Relaxed structures from a DFT study of the ligand transfer F* + SiCl2(CH3)2 → Cl* + SiFCl(CH3)2, which hands Cl to a top Al atom (originally bonded to 4 F and 2 O) on amorphous AlOF

They can include metastable forms and reference structures, such as a clean host or a free molecule. Learned potentials proposed many of the starting structures, and made any amorphous part.

A slab (36 Al, 36 F and 36 O atoms), relaxed in r2SCAN+rVV10 with the first 50 atoms held:
108
Lattice="11.8 0 0 0 11.8 0 0 0 27.5" pbc="T T F"
F 10.697 7.894 6
F 9.956 0.698 6.312
F 0.081 10.541 6.388
F 7.578 2.884 6.626
F 10.168 3.12 6.922
Al 11.182 9.065 7.038
F 0.736 4.896 7.112
F 4.406 11.67 7.09
F 0.494 1.266 7.216
F 5.581 4.692 7.21
Al 8.903 1.732 7.39
Al 10.992 11.716 7.613
F 3.149 5.864 7.743
O 7.801 0.434 7.751
O 10.007 10.14 7.834
Al 11.315 3.894 7.93
F 7.989 8.231 7.868
F 2.638 10.022 7.952
Al 6.657 3.512 8.078
O 0.449 8.503 8.326
O 5.63 2.116 8.474
Al 1.987 4.706 8.517
Al 3.735 11.307 8.586
O 10.121 1.186 8.706
Al 4.669 5.369 8.722
Al 6.506 0.613 8.793
F 8.25 3.054 8.789
O 0.904 3.211 8.783
F 10.396 4.955 8.819
Al 1.187 1.349 8.881
O 0.516 11.398 8.9
O 2.969 1.115 9.017
O 3.532 3.892 8.958
O 5.281 7.063 9.12
Al 8.951 9.459 9.069
Al 6.886 7.761 9.151
Al 1.305 9.852 9.228
F 1.041 6.029 9.378
O 5.343 11.234 9.398
Al 4.187 2.355 9.492
O 6.14 4.533 9.494
Al 11.675 7.544 9.806
O 9.956 8.141 9.762
O 7.263 9.385 9.835
O 7.86 6.577 10.014
F 2.766 10.49 10.148
Al 9.255 0.782 10.188
F 3.42 5.972 10.242
F 9.342 10.8 10.253
O 7.462 0.971 10.381
F 0.8 1.444 10.612
O 0.752 8.884 10.708
Al 5.929 10.291 10.817
Al 6.999 5.257 10.9
Al 4.44 7.226 10.893
O 4.89 8.91 11.006
O 4.965 2.037 11.077
Al 9.28 7.047 11.059
O 11.006 6.38 11.154
Al 6.716 2.129 11.53
F 2.433 3.43 11.523
O 10.044 1.216 11.622
O 7.484 3.699 11.727
O 5.583 6.07 11.686
F 0 3.496 11.752
O 4.722 11.151 12.004
F 2.666 1.088 12.156
Al 1.146 2.146 12.163
Al 11.646 5.181 12.249
O 3.223 7.785 12.227
O 8.255 5.948 12.298
Al 3.754 9.602 12.291
O 9.201 8.202 12.434
Al 0.651 9.355 12.388
F 6.958 9.903 12.392
Al 4.534 1.046 12.611
O 2.116 10.245 12.843
Al 10.596 0.242 12.894
O 1.442 5.414 12.935
O 10.984 10.237 12.879
O 6.377 1.268 13.064
Al 2.85 4.145 13.122
O 0.455 0.833 13.206
F 10.291 4.727 13.228
Al 8.335 4.419 13.279
F 0.708 7.866 13.256
Al 9.294 9.734 13.34
F 4.109 2.881 13.356
Al 5.456 5.996 13.431
Al 2.393 6.854 13.484
O 8.991 11.512 13.64
F 1.649 2.982 13.744
O 3.79 5.531 13.682
Al 8.193 7.259 13.663
F 6.548 4.731 13.945
O 6.374 7.437 13.877
F 4.695 9.356 13.867
Al 1.905 11.706 13.857
F 8.614 2.92 14.004
Al 6.463 9.252 14.037
F 3.596 0.449 14.151
Al 7.504 0.566 14.249
O 8.201 8.93 14.499
F 8.651 5.916 14.682
F 6.506 10.902 14.69
F 2.509 7.462 15.023
F 1.381 11.259 15.354
F 7.647 1.18 15.763

A slab (36 Al, 2 C, 2 Cl, 36 F, 6 H, 36 O and 1 Si atoms), relaxed in r2SCAN+rVV10 with the first 50 atoms held:
119
Lattice="11.8 0 0 0 11.8 0 0 0 27.5" pbc="T T F"
F 10.697 7.894 6
F 9.956 0.698 6.312
F 0.081 10.541 6.388
F 7.578 2.884 6.626
F 10.168 3.12 6.922
Al 11.182 9.065 7.038
F 0.736 4.896 7.112
F 4.406 11.67 7.09
F 0.494 1.266 7.216
F 5.581 4.692 7.21
Al 8.903 1.732 7.39
Al 10.992 11.716 7.613
F 3.149 5.864 7.743
O 7.801 0.434 7.751
O 10.007 10.14 7.834
Al 11.315 3.894 7.93
F 7.989 8.231 7.868
F 2.638 10.022 7.952
Al 6.657 3.512 8.078
O 0.449 8.503 8.326
O 5.63 2.116 8.474
Al 1.987 4.706 8.517
Al 3.735 11.307 8.586
O 10.121 1.186 8.706
Al 4.669 5.369 8.722
Al 6.506 0.613 8.793
F 8.25 3.054 8.789
O 0.904 3.211 8.783
F 10.396 4.955 8.819
Al 1.187 1.349 8.881
O 0.516 11.398 8.9
O 2.969 1.115 9.017
O 3.532 3.892 8.958
O 5.281 7.063 9.12
Al 8.951 9.459 9.069
Al 6.886 7.761 9.151
Al 1.305 9.852 9.228
F 1.041 6.029 9.378
O 5.343 11.234 9.398
Al 4.187 2.355 9.492
O 6.14 4.533 9.494
Al 11.675 7.544 9.806
O 9.956 8.141 9.762
O 7.263 9.385 9.835
O 7.86 6.577 10.014
F 2.766 10.49 10.148
Al 9.255 0.782 10.188
F 3.42 5.972 10.242
F 9.342 10.8 10.253
O 7.462 0.971 10.381
F 0.794 1.44 10.617
O 0.783 8.867 10.692
Al 5.93 10.285 10.814
Al 7 5.26 10.899
Al 4.44 7.226 10.887
O 4.871 8.914 10.985
O 4.966 2.036 11.085
O 11 6.383 11.149
Al 9.28 7.074 11.095
Al 6.729 2.133 11.525
F 2.411 3.402 11.527
O 10.002 1.228 11.641
O 7.489 3.703 11.731
O 5.568 6.055 11.675
F 11.77 3.498 11.758
O 4.715 11.154 11.993
F 2.633 1.067 12.212
Al 1.106 2.152 12.171
Al 11.632 5.19 12.248
O 3.235 7.779 12.238
O 8.229 5.963 12.306
Al 3.753 9.601 12.28
Al 0.67 9.361 12.357
F 6.913 9.884 12.372
O 9.279 8.17 12.547
Al 4.566 1.038 12.617
O 2.125 10.248 12.841
O 11.012 10.254 12.777
Al 10.584 0.213 12.866
O 1.434 5.404 12.924
O 6.409 1.258 13.057
Al 2.838 4.137 13.117
O 0.43 0.838 13.217
F 10.282 4.758 13.24
F 0.726 7.859 13.208
Al 8.318 4.433 13.29
F 4.102 2.88 13.354
Al 5.434 5.985 13.416
Al 2.382 6.846 13.475
Al 9.46 9.652 13.58
O 3.772 5.521 13.686
Al 8.16 7.259 13.687
O 9.051 11.461 13.729
F 1.634 2.982 13.755
Al 1.945 11.75 13.795
F 6.517 4.718 13.939
O 6.331 7.428 13.861
F 4.665 9.364 13.87
F 8.614 2.952 14.039
Al 6.435 9.249 14.004
F 3.658 0.449 14.149
Al 7.525 0.518 14.234
O 8.118 8.915 14.527
F 8.603 5.895 14.697
F 6.481 10.905 14.669
F 2.445 7.423 15.036
F 1.496 11.358 15.351
Cl 10.96 9.009 15.493
F 7.655 1.145 15.754
H 11.359 0.495 16.21
H 9.583 0.354 16.442
C 10.563 0.15 16.871
Si 10.813 10.181 17.285
H 1.414 10.077 17.565
H 10.629 0.717 17.805
C 0.565 9.743 18.164
H 0.644 8.667 18.322
Cl 9.168 9.441 18.25
H 0.595 10.242 19.135

A slab (36 Al, 2 C, 2 Cl, 36 F, 6 H, 36 O and 1 Si atoms), relaxed in r2SCAN+rVV10 with the first 50 atoms held:
119
Lattice="11.8 0 0 0 11.8 0 0 0 27.5" pbc="T T F"
F 10.697 7.894 6
F 9.956 0.698 6.312
F 0.081 10.541 6.388
F 7.578 2.884 6.626
F 10.168 3.12 6.922
Al 11.182 9.065 7.038
F 0.736 4.896 7.112
F 4.406 11.67 7.09
F 0.494 1.266 7.216
F 5.581 4.692 7.21
Al 8.903 1.732 7.39
Al 10.992 11.716 7.613
F 3.149 5.864 7.743
O 7.801 0.434 7.751
O 10.007 10.14 7.834
Al 11.315 3.894 7.93
F 7.989 8.231 7.868
F 2.638 10.022 7.952
Al 6.657 3.512 8.078
O 0.449 8.503 8.326
O 5.63 2.116 8.474
Al 1.987 4.706 8.517
Al 3.735 11.307 8.586
O 10.121 1.186 8.706
Al 4.669 5.369 8.722
Al 6.506 0.613 8.793
F 8.25 3.054 8.789
O 0.904 3.211 8.783
F 10.396 4.955 8.819
Al 1.187 1.349 8.881
O 0.516 11.398 8.9
O 2.969 1.115 9.017
O 3.532 3.892 8.958
O 5.281 7.063 9.12
Al 8.951 9.459 9.069
Al 6.886 7.761 9.151
Al 1.305 9.852 9.228
F 1.041 6.029 9.378
O 5.343 11.234 9.398
Al 4.187 2.355 9.492
O 6.14 4.533 9.494
Al 11.675 7.544 9.806
O 9.956 8.141 9.762
O 7.263 9.385 9.835
O 7.86 6.577 10.014
F 2.766 10.49 10.148
Al 9.255 0.782 10.188
F 3.42 5.972 10.242
F 9.342 10.8 10.253
O 7.462 0.971 10.381
F 0.788 1.444 10.612
O 0.779 8.869 10.693
Al 5.931 10.287 10.814
Al 6.999 5.26 10.897
Al 4.439 7.228 10.886
O 4.875 8.914 10.988
O 4.967 2.037 11.083
Al 9.279 7.077 11.094
O 10.998 6.385 11.154
Al 6.726 2.129 11.527
F 2.413 3.413 11.523
O 9.996 1.217 11.648
O 7.489 3.701 11.729
O 5.571 6.057 11.674
F 11.773 3.497 11.759
O 4.719 11.154 11.996
F 2.645 1.077 12.189
Al 1.117 2.149 12.166
Al 11.632 5.187 12.249
O 3.234 7.781 12.235
O 8.23 5.961 12.307
Al 3.752 9.605 12.279
Al 0.676 9.362 12.359
F 6.918 9.887 12.374
O 9.258 8.181 12.542
Al 4.553 1.04 12.615
O 11.019 10.244 12.807
O 2.127 10.252 12.841
Al 10.588 0.21 12.878
O 1.431 5.406 12.928
O 6.407 1.256 13.059
Al 2.837 4.137 13.117
O 0.436 0.836 13.202
F 10.276 4.751 13.237
F 0.73 7.863 13.214
Al 8.32 4.425 13.279
F 4.104 2.883 13.353
Al 5.434 5.985 13.414
Al 2.383 6.847 13.475
Al 9.464 9.646 13.596
F 1.637 2.981 13.75
O 3.773 5.522 13.682
Al 8.155 7.257 13.677
O 9.055 11.456 13.743
Al 1.925 11.738 13.822
F 6.525 4.725 13.94
O 6.33 7.43 13.859
F 4.665 9.367 13.869
F 8.609 2.948 14.039
Al 6.431 9.255 13.995
F 3.636 0.451 14.148
Al 7.533 0.531 14.238
O 8.112 8.911 14.544
F 8.611 5.915 14.704
F 6.49 10.905 14.677
F 2.457 7.424 15.034
F 1.438 11.341 15.352
Cl 10.941 8.971 15.501
F 7.644 1.157 15.759
H 8.21 10.709 16.814
H 8.042 7.572 16.894
H 9.73 11.498 17.244
H 9.477 6.637 17.339
Si 9.927 9.054 17.389
C 9.065 10.669 17.488
C 8.902 7.536 17.562
H 8.699 10.819 18.507
H 8.545 7.469 18.592
Cl 11.485 8.983 18.706

A slab (36 Al, 1 Cl, 35 F and 36 O atoms), relaxed in r2SCAN+rVV10 with the first 50 atoms held:
108
Lattice="11.8 0 0 0 11.8 0 0 0 27.5" pbc="T T F"
F 10.697 7.894 6
F 9.956 0.698 6.312
F 0.081 10.541 6.388
F 7.578 2.884 6.626
F 10.168 3.12 6.922
Al 11.182 9.065 7.038
F 0.736 4.896 7.112
F 4.406 11.67 7.09
F 0.494 1.266 7.216
F 5.581 4.692 7.21
Al 8.903 1.732 7.39
Al 10.992 11.716 7.613
F 3.149 5.864 7.743
O 7.801 0.434 7.751
O 10.007 10.14 7.834
Al 11.315 3.894 7.93
F 7.989 8.231 7.868
F 2.638 10.022 7.952
Al 6.657 3.512 8.078
O 0.449 8.503 8.326
O 5.63 2.116 8.474
Al 1.987 4.706 8.517
Al 3.735 11.307 8.586
O 10.121 1.186 8.706
Al 4.669 5.369 8.722
Al 6.506 0.613 8.793
F 8.25 3.054 8.789
O 0.904 3.211 8.783
F 10.396 4.955 8.819
Al 1.187 1.349 8.881
O 0.516 11.398 8.9
O 2.969 1.115 9.017
O 3.532 3.892 8.958
O 5.281 7.063 9.12
Al 8.951 9.459 9.069
Al 6.886 7.761 9.151
Al 1.305 9.852 9.228
F 1.041 6.029 9.378
O 5.343 11.234 9.398
Al 4.187 2.355 9.492
O 6.14 4.533 9.494
Al 11.675 7.544 9.806
O 9.956 8.141 9.762
O 7.263 9.385 9.835
O 7.86 6.577 10.014
F 2.766 10.49 10.148
Al 9.255 0.782 10.188
F 3.42 5.972 10.242
F 9.342 10.8 10.253
O 7.462 0.971 10.381
F 0.818 1.428 10.611
O 0.749 8.886 10.707
Al 5.929 10.295 10.818
Al 6.988 5.268 10.893
Al 4.435 7.233 10.894
O 4.888 8.916 11.004
O 4.961 2.045 11.073
Al 9.277 7.06 11.072
O 10.998 6.384 11.164
Al 6.706 2.131 11.513
F 2.472 3.444 11.519
O 10.061 1.239 11.603
F 0.06 3.501 11.679
O 7.49 3.702 11.684
O 5.588 6.084 11.687
O 4.716 11.16 11.998
F 2.683 1.099 12.143
Al 1.176 2.15 12.149
Al 11.647 5.159 12.223
O 3.214 7.795 12.22
Al 3.747 9.613 12.285
O 8.269 5.954 12.366
O 9.179 8.241 12.418
Al 0.642 9.367 12.386
F 6.957 9.939 12.372
Al 4.535 1.052 12.613
O 2.109 10.255 12.84
Al 10.607 0.271 12.883
O 1.432 5.418 12.935
O 10.978 10.263 12.863
O 6.365 1.296 13.053
Al 2.863 4.158 13.12
F 10.254 4.561 13.096
O 0.468 0.851 13.202
Al 8.34 4.333 13.215
F 0.701 7.88 13.255
Al 9.279 9.784 13.316
F 4.115 2.894 13.366
Al 5.473 6.017 13.436
Al 2.385 6.863 13.478
O 9 11.566 13.627
F 1.653 2.996 13.73
O 3.799 5.55 13.671
Al 8.203 7.317 13.684
F 8.544 2.78 13.908
F 6.558 4.725 13.919
O 6.378 7.473 13.876
F 4.687 9.379 13.864
Al 1.9 11.708 13.865
Al 6.457 9.306 14.03
F 3.586 0.459 14.151
Al 7.529 0.652 14.241
O 8.188 9.007 14.48
F 6.503 10.967 14.652
F 2.502 7.466 15.019
Cl 8.922 5.91 15.204
F 1.367 11.263 15.359
F 7.632 1.204 15.786
